Relaxed surfaces of OBa5S4 (R-3m)

Miller indices refer to the conventional cell with roughly a = 4.4 Å, c = 53.8 Å. A slab's termination, or an adsorbate's site, needn't be the most stable one. Unless it was free, the lattice is the bulk crystal's, which may come from another functional.

A (1 0 -1 10) slab (20 Ba, 4 O and 16 S atoms), relaxed in r2SCAN:
40
Lattice="4.4065 0 0 0 22.1099 0 0 0 25.5922" pbc="T T F"
S 2.203 2.144 7.897
Ba 0 4.45 7.915
S 2.203 6.775 7.977
Ba 0 9.083 8.049
Ba 0 21.923 7.982
S 2.203 11.406 8.147
S 2.203 19.68 8.218
Ba 0 13.723 8.346
Ba 0 17.473 8.66
O 2.203 15.593 8.794
Ba 2.203 2.1 11.036
S 0 4.391 11.054
Ba 2.203 6.668 11.132
S 0 21.925 11.084
S 0 8.947 11.192
Ba 2.203 11.215 11.301
Ba 2.203 15.761 11.31
O 0 17.788 11.271
S 0 13.488 11.374
Ba 2.203 19.662 11.375
S 2.203 2.036 14.218
Ba 0 17.971 14.218
Ba 0 4.308 14.291
O 2.203 19.846 14.321
Ba 0 21.873 14.283
S 2.203 6.576 14.4
Ba 0 8.856 14.46
S 2.203 11.132 14.538
S 2.203 15.708 14.508
Ba 0 13.424 14.556
O 0 22.04 16.798
Ba 2.203 20.16 16.932
Ba 2.203 1.801 17.246
S 0 4.118 17.445
S 0 17.954 17.374
Ba 2.203 6.44 17.543
S 0 8.749 17.615
Ba 2.203 15.71 17.61
Ba 2.203 11.073 17.677
S 0 13.379 17.695
